Relaxed point defects in CoPS (P213)

Each is one defect in a periodic cell, named by the atoms that it adds and removes. Nearby atoms may have rearranged, and its site needn't be the most stable one. Unless it was free, the lattice is the bulk crystal's, which may come from another functional.

Co in place of one P atom (Co33P31S32, charge +2, atomic moments summing to 2.1 μB), relaxed in r2SCAN+rVV10:
96
Lattice="10.7797 0 0 0 10.7797 0 0 0 10.7797" pbc="T T T"
S 4.674 1.98 0.726
S 10.063 1.975 0.733
P 1.964 3.432 0.739
P 7.366 3.431 0.73
S 4.677 7.375 0.722
S 10.06 7.367 0.731
P 1.969 8.825 0.729
P 7.369 8.823 0.728
Co 4.041 4.077 1.343
Co 9.42 4.059 1.349
Co 4.041 9.45 1.337
Co 9.429 9.449 1.342
Co 1.371 1.37 1.37
Co 6.766 1.368 1.356
Co 1.36 6.763 1.369
Co 6.757 6.763 1.364
P 3.415 6.153 1.945
P 3.435 0.741 1.964
P 8.828 0.732 1.967
S 0.729 4.674 1.98
S 6.122 4.682 1.969
P 8.82 6.132 1.968
S 0.733 10.062 1.976
S 6.128 10.063 1.968
P 6.156 1.942 3.411
P 0.743 1.962 3.432
S 3.413 3.409 3.401
S 8.836 3.408 3.429
P 0.731 7.364 3.431
P 6.139 7.377 3.418
S 3.43 8.837 3.408
S 8.82 8.812 3.426
Co 4.076 1.342 4.038
Co 9.454 1.336 4.04
Co 9.449 6.726 4.036
Co 4.053 6.763 4.008
Co 1.35 4.037 4.076
Co 6.759 4.002 4.056
Co 1.35 9.418 4.058
Co 6.735 9.427 4.06
Co 4.614 4.631 4.639
S 1.98 0.726 4.673
S 7.379 0.722 4.672
P 10.045 4.672 4.676
S 1.967 6.125 4.681
S 7.334 6.117 4.676
P 4.677 10.042 4.673
P 10.062 10.05 4.668
S 4.68 1.971 6.121
S 10.061 1.969 6.128
P 7.381 3.414 6.139
S 4.676 7.34 6.119
S 10.057 7.368 6.125
P 1.969 8.817 6.13
P 7.368 8.821 6.127
P 1.946 3.409 6.153
Co 9.428 4.064 6.734
Co 4.036 9.451 6.729
Co 9.427 9.454 6.731
Co 1.365 1.357 6.76
Co 6.76 1.363 6.753
Co 4.007 4.056 6.765
Co 1.361 6.753 6.761
Co 6.755 6.756 6.754
S 6.118 4.677 7.336
P 3.427 0.735 7.359
P 8.822 0.735 7.367
S 0.721 4.673 7.38
P 3.418 6.142 7.382
P 8.821 6.133 7.367
S 0.73 10.059 7.369
S 6.123 10.059 7.366
P 0.732 1.969 8.827
P 6.132 1.97 8.818
S 3.405 3.43 8.837
S 8.813 3.428 8.819
P 0.732 7.369 8.825
P 6.131 7.367 8.823
S 3.429 8.824 8.815
S 8.818 8.818 8.816
Co 4.061 1.347 9.415
Co 9.449 1.342 9.428
Co 6.725 4.037 9.446
Co 4.063 6.736 9.43
Co 9.451 6.732 9.429
Co 1.342 9.431 9.449
Co 6.733 9.43 9.449
Co 1.337 4.041 9.451
P 4.672 4.675 10.044
S 1.975 0.736 10.063
S 7.368 0.731 10.057
P 10.049 4.668 10.063
S 1.967 6.13 10.064
S 7.366 6.123 10.058
P 4.667 10.061 10.053
P 10.055 10.057 10.057

Co in place of one P atom (Co33P31S32, charge -2, atomic moments summing to 3.9 μB), relaxed in r2SCAN+rVV10:
96
Lattice="10.7797 0 0 0 10.7797 0 0 0 10.7797" pbc="T T T"
S 4.668 1.975 0.735
S 10.057 1.967 0.721
P 1.977 3.428 0.74
P 7.355 3.426 0.735
S 4.659 7.357 0.718
S 10.051 7.353 0.722
P 1.966 8.816 0.727
P 7.349 8.806 0.727
Co 4.035 4.063 1.33
Co 9.436 4.054 1.323
Co 9.415 9.443 1.332
Co 4.027 9.463 1.326
Co 1.363 1.363 1.363
Co 6.752 1.355 1.366
Co 6.753 6.742 1.359
Co 1.365 6.753 1.356
P 3.428 0.746 1.976
P 8.816 0.732 1.966
S 0.733 4.667 1.972
S 6.117 4.655 2.004
P 3.431 6.13 1.975
P 8.815 6.113 1.964
S 0.72 10.059 1.967
S 6.11 10.053 1.969
P 0.742 1.977 3.428
P 6.131 1.985 3.436
S 3.41 3.433 3.416
S 8.863 3.409 3.395
P 6.098 7.343 3.418
P 0.734 7.357 3.428
S 8.803 8.804 3.419
S 3.395 8.874 3.404
Co 4.065 1.338 4.036
Co 9.462 1.327 4.026
Co 6.826 3.991 4.028
Co 9.443 6.721 4.025
Co 4.024 6.822 3.993
Co 1.327 4.034 4.06
Co 1.321 9.438 4.052
Co 6.72 9.411 4.05
S 1.97 0.738 4.667
S 7.357 0.719 4.66
Co 4.679 4.72 4.672
P 10.056 4.656 4.657
S 1.988 6.121 4.66
S 7.338 6.088 4.655
P 10.041 10.047 4.66
P 4.653 10.064 4.655
S 4.662 1.993 6.118
S 10.052 1.969 6.112
P 1.987 3.433 6.123
P 7.345 3.416 6.094
S 4.655 7.341 6.09
S 10.046 7.351 6.109
P 1.964 8.816 6.11
P 7.345 8.802 6.11
Co 9.41 4.05 6.723
Co 6.741 6.741 6.742
Co 1.358 6.755 6.747
Co 4.026 9.446 6.719
Co 9.411 9.439 6.721
Co 1.357 1.368 6.752
Co 6.748 1.357 6.755
Co 4.007 4.016 6.816
P 8.81 0.73 7.348
S 6.091 4.651 7.341
P 3.42 6.09 7.336
P 8.804 6.113 7.344
P 3.428 0.738 7.353
S 0.722 4.659 7.357
S 6.108 10.047 7.352
S 0.722 10.055 7.354
P 0.731 1.968 8.818
P 6.113 1.964 8.818
S 8.804 3.419 8.803
P 0.728 7.349 8.81
P 6.113 7.344 8.806
S 3.419 8.805 8.801
S 8.806 8.807 8.806
S 3.408 3.396 8.865
Co 4.054 1.321 9.436
Co 9.444 1.33 9.415
Co 6.72 4.025 9.444
Co 4.051 6.72 9.406
Co 9.439 6.72 9.411
Co 1.33 9.416 9.441
Co 6.72 9.41 9.439
Co 1.327 4.027 9.462
P 10.044 4.657 10.044
S 7.35 6.107 10.047
P 4.656 10.042 10.045
P 10.044 10.046 10.048
S 1.966 0.722 10.057
S 7.353 0.722 10.052
P 4.656 4.654 10.059
S 1.968 6.111 10.05

Co in place of one P atom (Co33P31S32, charge +1, atomic moments summing to 1.1 μB), loosely relaxed in r2SCAN+rVV10:
96
Lattice="10.7797 0 0 0 10.7797 0 0 0 10.7797" pbc="T T T"
S 4.673 1.981 0.732
S 10.064 1.976 0.733
P 1.972 3.435 0.746
P 7.366 3.43 0.731
S 4.675 7.374 0.72
S 10.06 7.367 0.729
P 1.971 8.826 0.73
P 7.366 8.822 0.728
Co 9.424 4.061 1.344
Co 4.04 9.454 1.336
Co 9.427 9.451 1.339
Co 1.372 1.372 1.371
Co 6.764 1.366 1.36
Co 4.045 4.079 1.354
Co 1.362 6.763 1.365
Co 6.759 6.762 1.361
P 3.419 6.15 1.948
P 3.435 0.744 1.97
P 8.827 0.734 1.969
S 0.732 4.676 1.981
S 6.125 4.682 1.97
P 8.821 6.13 1.967
S 0.733 10.064 1.975
S 6.126 10.062 1.97
P 0.747 1.971 3.435
P 6.151 1.953 3.417
S 8.837 3.415 3.426
P 0.733 7.366 3.431
P 6.131 7.373 3.415
S 3.427 8.84 3.414
S 8.82 8.814 3.423
S 3.434 3.428 3.451
Co 4.079 1.339 4.035
Co 9.457 1.338 4.038
Co 6.766 4.005 4.036
Co 9.449 6.728 4.034
Co 4.047 6.774 3.984
Co 1.348 4.043 4.075
Co 1.345 9.426 4.058
Co 6.735 9.424 4.059
S 1.982 0.733 4.673
S 7.375 0.722 4.67
Co 4.636 4.651 4.683
P 10.051 4.67 4.673
S 1.978 6.127 4.674
S 7.337 6.115 4.67
P 4.673 10.049 4.67
P 10.059 10.052 4.667
S 4.678 1.972 6.122
S 10.061 1.971 6.125
P 1.951 3.417 6.15
P 7.369 3.415 6.122
S 4.67 7.332 6.108
S 10.057 7.365 6.121
P 1.97 8.819 6.125
P 7.364 8.816 6.123
Co 9.421 4.062 6.732
Co 4.037 9.445 6.728
Co 9.425 9.451 6.73
Co 1.366 1.361 6.761
Co 6.761 1.363 6.756
Co 4.002 4.039 6.791
Co 1.363 6.757 6.758
Co 6.752 6.752 6.753
S 6.115 4.669 7.338
P 3.43 0.733 7.359
P 8.821 0.734 7.363
S 0.719 4.673 7.378
P 3.416 6.131 7.372
P 8.818 6.129 7.361
S 0.73 10.059 7.365
S 6.122 10.056 7.363
P 0.733 1.969 8.828
P 6.129 1.968 8.82
S 3.407 3.424 8.846
S 8.811 3.427 8.816
P 0.732 7.366 8.822
P 6.128 7.363 8.82
S 3.429 8.819 8.813
S 8.818 8.817 8.814
Co 4.061 1.341 9.42
Co 9.449 1.341 9.426
Co 6.724 4.035 9.448
Co 4.062 6.731 9.426
Co 9.449 6.732 9.426
Co 1.341 9.429 9.448
Co 6.732 9.427 9.446
Co 1.335 4.039 9.455
S 1.975 0.734 10.064
S 7.366 0.73 10.058
P 4.668 4.671 10.055
P 10.049 4.668 10.06
S 1.968 6.127 10.061
S 7.364 6.121 10.055
P 4.666 10.056 10.053
P 10.055 10.056 10.056

Co in place of one P atom (Co33P31S32, charge -1, atomic moments summing to 1 μB), loosely relaxed in r2SCAN+rVV10:
96
Lattice="10.7797 0 0 0 10.7797 0 0 0 10.7797" pbc="T T T"
S 4.663 1.975 0.733
S 10.053 1.968 0.722
P 1.973 3.423 0.743
P 7.354 3.427 0.734
S 4.663 7.36 0.717
S 10.053 7.356 0.723
P 1.965 8.815 0.726
P 7.351 8.812 0.726
Co 4.032 4.065 1.33
Co 9.425 4.054 1.328
Co 9.416 9.444 1.331
Co 4.029 9.455 1.328
Co 1.359 1.359 1.358
Co 6.752 1.36 1.364
Co 6.755 6.748 1.356
Co 1.363 6.751 1.356
P 3.423 0.744 1.973
P 8.815 0.73 1.964
S 0.729 4.664 1.974
S 6.114 4.666 1.993
P 3.425 6.129 1.964
P 8.816 6.117 1.964
S 0.722 10.054 1.968
S 6.112 10.055 1.969
P 0.742 1.971 3.424
P 6.131 1.978 3.429
S 3.412 3.433 3.431
S 8.848 3.408 3.405
P 0.734 7.354 3.427
P 6.113 7.352 3.413
S 3.406 8.847 3.408
S 8.809 8.806 3.418
Co 4.063 1.329 4.032
Co 9.456 1.329 4.026
Co 6.815 4.006 4.037
Co 9.444 6.725 4.026
Co 4.038 6.803 3.988
Co 1.319 4.031 4.062
Co 1.327 9.425 4.053
Co 6.723 9.414 4.052
S 1.972 0.732 4.662
S 7.359 0.721 4.661
Co 4.674 4.661 4.658
P 10.049 4.663 4.663
S 1.986 6.114 4.661
S 7.334 6.101 4.659
P 10.045 10.047 4.66
P 4.66 10.053 4.659
S 4.664 1.98 6.112
S 10.05 1.967 6.112
P 1.966 3.424 6.124
P 7.351 3.415 6.106
S 4.66 7.335 6.096
S 10.049 7.354 6.111
P 1.965 8.814 6.113
P 7.351 8.807 6.113
Co 9.411 4.053 6.727
Co 6.744 6.744 6.744
Co 1.358 6.754 6.748
Co 4.028 9.444 6.722
Co 9.416 9.441 6.723
Co 1.357 1.364 6.75
Co 6.749 1.358 6.755
Co 3.999 4.025 6.8
S 6.101 4.658 7.338
P 3.416 6.108 7.346
P 8.808 6.117 7.349
P 3.424 0.734 7.351
P 8.811 0.729 7.35
S 0.719 4.662 7.362
S 6.111 10.049 7.354
S 0.724 10.055 7.355
P 0.728 1.966 8.817
P 6.115 1.967 8.816
S 3.405 3.41 8.846
S 8.804 3.42 8.808
P 0.727 7.352 8.811
P 6.116 7.352 8.809
S 3.42 8.81 8.803
S 8.808 8.809 8.807
Co 4.053 1.328 9.424
Co 9.443 1.331 9.416
Co 6.72 4.028 9.444
Co 4.053 6.724 9.41
Co 9.44 6.723 9.415
Co 1.331 9.416 9.442
Co 6.723 9.417 9.44
Co 1.326 4.029 9.455
P 10.043 4.659 10.049
S 1.966 6.113 10.05
S 7.352 6.111 10.047
P 4.656 10.047 10.046
P 10.046 10.047 10.048
S 1.966 0.723 10.053
S 7.353 0.725 10.053
P 4.66 4.661 10.053

Co in place of one P atom (Co33P31S32, charge -3, atomic moments summing to 3 μB), loosely relaxed in r2SCAN+rVV10:
96
Lattice="10.7797 0 0 0 10.7797 0 0 0 10.7797" pbc="T T T"
S 4.669 1.979 0.74
S 10.058 1.967 0.721
P 7.355 3.428 0.733
S 4.655 7.356 0.72
S 10.051 7.352 0.722
P 1.969 8.815 0.73
P 7.346 8.804 0.727
P 1.985 3.429 0.753
Co 4.037 4.068 1.337
Co 9.439 4.055 1.321
Co 9.414 9.444 1.329
Co 4.025 9.469 1.325
Co 1.364 1.363 1.362
Co 6.753 1.353 1.366
Co 6.753 6.741 1.356
Co 1.368 6.751 1.353
P 8.817 0.733 1.966
P 3.429 0.754 1.983
S 0.74 4.668 1.978
S 6.119 4.655 2.007
P 3.434 6.132 1.993
P 8.814 6.112 1.965
S 0.721 10.059 1.969
S 6.108 10.051 1.97
P 0.754 1.982 3.429
P 6.129 1.992 3.434
S 8.871 3.409 3.393
P 6.081 7.333 3.418
P 0.736 7.354 3.43
S 8.801 8.803 3.417
S 3.393 8.874 3.405
S 3.459 3.464 3.46
Co 4.067 1.338 4.036
Co 9.467 1.329 4.024
Co 6.849 3.985 4.009
Co 9.44 6.722 4.024
Co 4.011 6.85 3.984
Co 6.719 9.404 4.048
Co 1.335 4.036 4.066
Co 1.321 9.439 4.054
S 7.327 6.077 4.647
S 1.975 0.741 4.667
S 7.355 0.718 4.654
Co 4.714 4.715 4.707
P 10.063 4.658 4.655
S 2.004 6.121 4.653
P 10.041 10.046 4.656
P 4.653 10.066 4.655
S 4.654 2.005 6.119
S 10.05 1.97 6.109
P 1.992 3.433 6.126
P 7.336 3.417 6.079
S 4.649 7.333 6.078
S 10.043 7.349 6.106
P 1.967 8.814 6.108
P 7.341 8.798 6.106
Co 9.405 4.051 6.719
Co 6.737 6.737 6.737
Co 1.357 6.753 6.743
Co 4.025 9.444 6.719
Co 9.408 9.439 6.718
Co 1.354 1.368 6.751
Co 6.743 1.358 6.751
Co 3.989 4.011 6.842
P 8.806 0.73 7.344
S 6.078 4.648 7.33
P 3.419 6.084 7.334
P 8.799 6.11 7.339
S 6.105 10.045 7.349
P 3.428 0.739 7.353
S 0.72 4.656 7.357
S 0.721 10.052 7.353
P 0.732 1.969 8.817
P 6.11 1.966 8.814
S 8.801 3.42 8.799
P 0.727 7.345 8.807
P 6.107 7.34 8.8
S 3.417 8.803 8.799
S 8.805 8.807 8.803
S 3.405 3.395 8.869
Co 4.053 1.321 9.44
Co 9.443 1.331 9.413
Co 6.719 4.023 9.44
Co 4.048 6.722 9.405
Co 9.436 6.72 9.409
Co 1.327 9.412 9.444
Co 6.718 9.406 9.437
Co 1.326 4.025 9.47
S 7.35 0.721 10.049
P 10.043 4.657 10.042
S 1.968 6.108 10.049
S 7.345 6.105 10.041
P 4.655 10.041 10.044
P 10.042 10.046 10.045
S 1.966 0.721 10.056
P 4.655 4.654 10.064

Co in place of one S atom (Co33P32S31, charge +1, atomic moments summing to 2.1 μB), loosely relaxed in r2SCAN+rVV10:
96
Lattice="10.7797 0 0 0 10.7797 0 0 0 10.7797" pbc="T T T"
S 4.707 1.982 0.714
S 10.08 1.985 0.744
P 7.378 3.423 0.704
S 4.665 7.367 0.713
S 10.052 7.372 0.723
P 1.97 8.826 0.736
P 7.367 8.812 0.724
P 1.992 3.482 0.758
Co 6.768 1.357 1.348
Co 4.094 4.109 1.263
Co 9.428 4.066 1.331
Co 6.751 6.751 1.346
Co 4.04 9.445 1.337
Co 9.429 9.457 1.338
Co 1.414 1.412 1.415
Co 1.35 6.765 1.357
S 6.133 4.674 1.927
P 3.416 6.124 1.947
P 8.83 0.738 1.968
P 3.486 0.759 1.994
S 0.712 4.706 1.983
P 8.808 6.133 1.957
S 6.131 10.049 1.966
S 0.743 10.077 1.987
Co 3.05 3.053 3.05
P 6.125 1.942 3.416
S 8.798 3.422 3.414
P 6.098 7.334 3.414
P 0.706 7.375 3.426
S 3.417 8.797 3.421
S 8.804 8.813 3.419
P 0.76 1.992 3.486
Co 9.447 1.337 4.04
Co 6.679 3.987 4.009
Co 4.009 6.682 3.988
Co 9.418 6.732 4.025
Co 4.109 1.261 4.092
Co 1.264 4.092 4.109
Co 1.332 9.425 4.066
Co 6.723 9.404 4.053
P 4.466 4.463 4.465
S 1.981 0.713 4.707
S 7.37 0.712 4.664
P 9.978 4.683 4.672
S 1.923 6.133 4.676
S 7.31 6.091 4.654
P 4.67 9.979 4.682
P 10.044 10.049 4.669
S 4.675 1.929 6.135
S 10.05 1.965 6.131
P 1.947 3.413 6.125
P 7.335 3.41 6.098
S 4.654 7.311 6.09
S 10.038 7.359 6.116
P 1.958 8.806 6.13
P 7.353 8.797 6.118
Co 3.989 4.011 6.684
Co 9.405 4.054 6.721
Co 6.735 6.734 6.735
Co 4.024 9.419 6.732
Co 9.415 9.444 6.729
Co 1.359 1.348 6.766
Co 6.754 1.344 6.75
Co 1.344 6.748 6.753
S 6.091 4.654 7.314
P 3.414 6.097 7.335
P 3.424 0.708 7.374
P 8.816 0.727 7.365
S 0.713 4.663 7.37
P 8.8 6.121 7.352
S 6.116 10.037 7.36
S 0.721 10.051 7.374
P 0.738 1.968 8.832
P 6.134 1.956 8.809
S 3.423 3.414 8.797
S 8.815 3.421 8.803
P 0.727 7.365 8.816
P 6.121 7.351 8.801
S 3.422 8.804 8.813
S 8.814 8.813 8.812
Co 4.066 1.329 9.426
Co 9.458 1.338 9.429
Co 1.339 4.038 9.447
Co 6.733 4.022 9.419
Co 4.055 6.72 9.406
Co 9.444 6.73 9.417
Co 6.732 9.415 9.443
Co 1.339 9.428 9.457
P 4.683 4.668 9.98
P 10.049 4.668 10.046
S 7.359 6.114 10.038
P 4.667 10.042 10.049
S 1.986 0.742 10.078
S 7.373 0.721 10.051
S 1.965 6.129 10.05
P 10.055 10.055 10.057

Co in place of one S atom (Co33P32S31, charge +3), loosely relaxed in r2SCAN+rVV10:
96
Lattice="10.7797 0 0 0 10.7797 0 0 0 10.7797" pbc="T T T"
S 4.714 1.99 0.724
S 10.073 1.992 0.749
P 7.38 3.424 0.699
S 4.665 7.378 0.712
S 10.052 7.381 0.723
P 1.97 8.835 0.736
P 7.371 8.817 0.73
P 1.976 3.485 0.772
Co 4.106 4.115 1.318
Co 9.433 4.07 1.334
Co 6.751 6.76 1.342
Co 4.046 9.448 1.344
Co 9.436 9.461 1.346
Co 1.415 1.417 1.419
Co 6.767 1.355 1.35
Co 1.35 6.767 1.36
S 6.154 4.694 1.912
P 3.417 6.141 1.939
P 8.836 0.741 1.977
P 3.486 0.76 1.984
S 0.706 4.718 1.979
P 8.815 6.14 1.958
S 0.748 10.076 1.996
S 6.136 10.054 1.969
Co 2.909 2.923 2.905
P 6.136 1.937 3.415
S 8.795 3.429 3.42
P 6.091 7.334 3.414
P 0.701 7.378 3.428
S 3.416 8.796 3.431
S 8.804 8.818 3.425
P 0.767 1.969 3.482
Co 9.453 1.348 4.049
Co 6.665 3.986 3.992
Co 3.994 6.665 3.992
Co 9.419 6.738 4.025
Co 4.104 1.296 4.103
Co 1.324 4.105 4.091
Co 1.337 9.429 4.072
Co 6.726 9.41 4.058
P 4.364 4.371 4.367
S 7.299 6.088 4.649
S 1.986 0.711 4.717
S 7.376 0.71 4.666
P 9.992 4.685 4.663
S 1.908 6.151 4.693
P 4.665 9.986 4.685
P 10.045 10.052 4.676
S 4.694 1.918 6.144
S 10.051 1.967 6.138
P 1.942 3.418 6.135
P 7.337 3.412 6.09
S 4.647 7.302 6.089
S 10.035 7.364 6.12
P 1.957 8.805 6.139
P 7.359 8.796 6.123
Co 6.761 1.339 6.749
Co 3.992 4 6.662
Co 9.416 4.056 6.722
Co 6.731 6.728 6.73
Co 4.029 9.413 6.735
Co 9.42 9.443 6.738
Co 1.364 1.351 6.768
Co 1.339 6.746 6.76
S 6.092 4.647 7.304
P 3.414 6.092 7.338
P 3.439 0.7 7.38
P 8.823 0.726 7.373
S 0.713 4.667 7.375
P 8.801 6.122 7.352
S 6.123 10.033 7.363
S 0.728 10.052 7.38
P 0.741 1.972 8.833
P 6.14 1.952 8.811
S 3.429 3.423 8.795
S 8.814 3.423 8.802
P 0.725 7.367 8.821
P 6.124 7.351 8.799
S 3.424 8.804 8.817
S 8.818 8.816 8.815
Co 4.066 1.337 9.436
Co 9.46 1.345 9.432
Co 6.736 4.021 9.416
Co 4.057 6.72 9.416
Co 9.445 6.736 9.42
Co 6.737 9.416 9.445
Co 1.349 4.046 9.45
Co 1.345 9.431 9.46
P 4.688 4.662 9.988
P 10.052 4.672 10.043
S 7.363 6.117 10.034
S 1.988 0.749 10.079
S 7.377 0.717 10.055
S 1.966 6.136 10.055
P 4.669 10.043 10.051
P 10.057 10.06 10.06

Co in place of one S atom (Co33P32S31, charge +5), loosely relaxed in r2SCAN+rVV10:
96
Lattice="10.7797 0 0 0 10.7797 0 0 0 10.7797" pbc="T T T"
S 4.709 1.983 0.722
S 10.073 1.993 0.744
P 7.377 3.421 0.7
S 4.664 7.377 0.712
S 10.056 7.385 0.722
P 1.97 8.84 0.735
P 7.37 8.816 0.73
P 1.955 3.486 0.761
Co 9.434 4.069 1.33
Co 6.749 6.761 1.343
Co 4.046 9.44 1.345
Co 9.435 9.461 1.343
Co 1.417 1.413 1.421
Co 6.768 1.362 1.358
Co 4.105 4.102 1.37
Co 1.353 6.769 1.358
S 6.154 4.712 1.904
P 3.414 6.144 1.943
P 3.493 0.744 1.977
P 8.839 0.737 1.973
S 0.706 4.723 1.974
P 8.823 6.142 1.956
S 0.739 10.069 1.992
S 6.134 10.056 1.965
Co 2.882 2.877 2.879
P 6.144 1.924 3.415
S 8.786 3.433 3.421
P 6.086 7.338 3.416
P 0.698 7.385 3.421
S 3.412 8.796 3.434
S 8.802 8.82 3.425
P 0.754 1.949 3.482
Co 9.451 1.354 4.05
Co 6.641 3.984 3.987
Co 3.989 6.658 3.998
Co 9.413 6.741 4.024
Co 4.115 1.313 4.105
Co 1.354 4.118 4.075
Co 1.339 9.437 4.065
Co 6.723 9.415 4.053
P 4.354 4.363 4.368
S 1.988 0.718 4.727
S 7.378 0.709 4.674
P 9.991 4.69 4.651
S 7.291 6.088 4.65
S 1.902 6.163 4.704
P 4.662 9.985 4.686
P 10.044 10.055 4.677
S 10.052 1.971 6.137
P 1.942 3.415 6.133
P 7.343 3.416 6.095
S 4.646 7.302 6.095
S 10.034 7.367 6.119
P 1.954 8.805 6.147
P 7.359 8.803 6.123
S 4.704 1.907 6.15
Co 3.997 3.997 6.65
Co 9.421 4.058 6.718
Co 6.734 6.727 6.731
Co 4.029 9.414 6.735
Co 9.422 9.444 6.738
Co 6.766 1.34 6.752
Co 1.367 1.35 6.77
Co 1.339 6.744 6.76
S 6.088 4.645 7.299
P 3.416 6.093 7.344
P 3.443 0.7 7.388
P 8.826 0.725 7.37
S 0.715 4.67 7.371
P 8.806 6.126 7.353
S 6.124 10.031 7.366
S 0.727 10.058 7.38
P 6.144 1.95 8.814
P 0.74 1.971 8.835
S 3.432 3.421 8.799
S 8.813 3.427 8.803
P 0.722 7.365 8.819
P 6.129 7.351 8.802
S 3.422 8.804 8.818
S 8.819 8.818 8.815
Co 4.067 1.336 9.441
Co 9.461 1.345 9.429
Co 1.357 4.047 9.447
Co 6.738 4.024 9.415
Co 4.058 6.718 9.419
Co 9.445 6.738 9.423
Co 6.742 9.422 9.442
Co 1.345 9.427 9.457
P 4.689 4.659 9.993
P 10.058 4.676 10.035
S 7.368 6.121 10.036
P 4.677 10.038 10.049
S 1.987 0.745 10.079
S 7.382 0.721 10.059
S 1.967 6.138 10.054
P 10.058 10.059 10.057

Co in place of one S atom (Co33P32S31, charge -1), loosely relaxed in r2SCAN+rVV10:
96
Lattice="10.7797 0 0 0 10.7797 0 0 0 10.7797" pbc="T T T"
S 4.68 1.979 0.72
S 10.068 1.976 0.734
P 7.359 3.425 0.712
S 4.657 7.355 0.721
S 10.051 7.36 0.724
P 1.968 8.817 0.735
P 7.354 8.81 0.726
P 2 3.448 0.77
Co 4.065 4.083 1.271
Co 9.421 4.058 1.328
Co 4.028 9.449 1.337
Co 9.421 9.451 1.332
Co 1.39 1.388 1.39
Co 6.753 1.356 1.352
Co 6.749 6.745 1.351
Co 1.354 6.751 1.357
S 6.112 4.664 1.944
P 8.821 0.737 1.967
P 3.45 0.772 2.002
S 0.718 4.679 1.98
P 3.419 6.088 1.963
P 8.808 6.121 1.961
S 6.115 10.049 1.968
S 0.733 10.065 1.977
Co 3.291 3.285 3.286
P 6.089 1.96 3.421
S 8.801 3.42 3.414
P 6.098 7.334 3.417
P 0.714 7.358 3.428
S 3.416 8.8 3.42
S 8.806 8.814 3.415
P 0.772 1.999 3.45
Co 9.451 1.337 4.029
Co 6.696 4.002 4.023
Co 4.024 6.696 4.003
Co 9.415 6.729 4.027
Co 4.083 1.27 4.068
Co 1.273 4.064 4.082
Co 1.33 9.42 4.058
Co 6.721 9.398 4.052
P 4.524 4.52 4.523
S 1.979 0.718 4.68
S 7.356 0.719 4.655
P 10.005 4.674 4.667
S 1.941 6.112 4.663
S 7.323 6.095 4.654
P 4.666 10.005 4.674
P 10.047 10.053 4.658
S 4.665 1.943 6.114
S 10.05 1.967 6.116
P 1.964 3.416 6.087
P 7.335 3.414 6.096
S 4.656 7.323 6.094
S 10.043 7.354 6.111
P 1.962 8.805 6.118
P 7.35 8.799 6.112
Co 6.748 1.349 6.748
Co 4.003 4.024 6.697
Co 9.399 4.053 6.72
Co 1.351 6.746 6.746
Co 6.739 6.737 6.739
Co 4.025 9.415 6.729
Co 9.413 9.441 6.721
Co 1.359 1.351 6.751
S 6.095 4.653 7.326
P 3.418 6.096 7.334
P 8.803 6.115 7.349
P 3.427 0.715 7.357
P 8.813 0.729 7.353
S 0.72 4.655 7.356
S 0.723 10.05 7.362
S 6.11 10.04 7.355
P 0.737 1.966 8.821
P 6.12 1.959 8.809
S 3.421 3.415 8.798
S 8.815 3.416 8.804
P 6.114 7.348 8.803
P 0.728 7.352 8.813
S 3.417 8.805 8.814
S 8.81 8.809 8.807
Co 4.057 1.328 9.421
Co 9.451 1.332 9.422
Co 6.729 4.024 9.416
Co 4.052 6.72 9.399
Co 9.441 6.723 9.415
Co 6.723 9.412 9.441
Co 1.338 4.027 9.45
Co 1.332 9.42 9.451
P 4.673 4.665 10.007
P 10.052 4.657 10.048
S 1.966 6.114 10.049
S 7.353 6.109 10.041
S 1.975 0.732 10.066
S 7.36 0.721 10.05
P 4.656 10.045 10.052
P 10.049 10.049 10.051

Co in place of one S atom (Co33P32S31, charge -3, atomic moments summing to 2.1 μB), loosely relaxed in r2SCAN+rVV10:
96
Lattice="10.7797 0 0 0 10.7797 0 0 0 10.7797" pbc="T T T"
S 4.693 2.004 0.727
S 10.084 1.99 0.749
P 7.366 3.439 0.716
S 4.663 7.367 0.725
S 10.058 7.368 0.733
P 1.981 8.827 0.749
P 7.362 8.816 0.735
P 2.038 3.476 0.801
Co 4.086 4.12 1.225
Co 9.429 4.07 1.335
Co 4.038 9.463 1.347
Co 9.434 9.465 1.338
Co 1.416 1.411 1.413
Co 6.764 1.365 1.36
Co 6.758 6.749 1.355
Co 1.364 6.76 1.367
P 3.477 0.807 2.039
P 8.833 0.751 1.978
S 0.729 4.69 2.006
S 6.109 4.665 1.952
P 3.432 6.082 1.965
P 8.812 6.128 1.97
S 0.751 10.083 1.991
S 6.123 10.053 1.979
Co 3.183 3.177 3.178
P 6.082 1.961 3.435
S 8.797 3.43 3.421
P 6.098 7.331 3.42
P 0.722 7.364 3.442
S 3.425 8.794 3.431
S 8.82 8.828 3.42
P 0.813 2.036 3.474
Co 9.467 1.346 4.035
Co 6.698 3.995 4.016
Co 4.022 6.693 3.994
Co 9.41 6.737 4.034
Co 4.116 1.219 4.089
Co 1.218 4.086 4.114
Co 1.339 9.428 4.07
Co 6.732 9.387 4.057
P 4.475 4.468 4.461
S 2.006 0.728 4.69
S 7.366 0.723 4.66
P 9.991 4.688 4.684
S 1.951 6.104 4.664
S 7.318 6.094 4.653
P 4.685 9.991 4.69
P 10.058 10.064 4.663
S 4.665 1.95 6.105
S 10.054 1.977 6.121
P 1.963 3.429 6.074
P 7.333 3.416 6.093
S 4.656 7.316 6.092
S 10.044 7.356 6.114
P 1.974 8.809 6.123
P 7.356 8.8 6.113
Co 3.995 4.019 6.689
Co 9.387 4.059 6.728
Co 6.743 6.742 6.742
Co 1.355 6.755 6.748
Co 4.034 9.406 6.739
Co 9.421 9.447 6.728
Co 1.368 1.361 6.76
Co 6.749 1.354 6.756
S 6.092 4.653 7.314
P 3.419 6.096 7.33
P 3.441 0.72 7.362
P 8.819 0.737 7.359
S 0.724 4.661 7.367
P 8.803 6.118 7.353
S 6.115 10.042 7.358
S 0.733 10.056 7.368
P 0.753 1.979 8.831
P 6.129 1.971 8.811
S 3.43 3.424 8.788
S 8.829 3.421 8.815
P 0.738 7.36 8.819
P 6.119 7.355 8.804
S 3.426 8.815 8.83
S 8.819 8.816 8.814
Co 4.073 1.335 9.428
Co 9.467 1.339 9.431
Co 6.739 4.033 9.407
Co 4.06 6.73 9.388
Co 9.448 6.729 9.42
Co 6.734 9.42 9.445
Co 1.348 4.037 9.462
Co 1.34 9.43 9.464
P 4.686 4.68 9.991
S 7.358 6.114 10.041
S 1.991 0.749 10.08
S 7.37 0.732 10.056
P 10.064 4.663 10.058
S 1.977 6.122 10.053
P 4.664 10.054 10.064
P 10.061 10.059 10.06
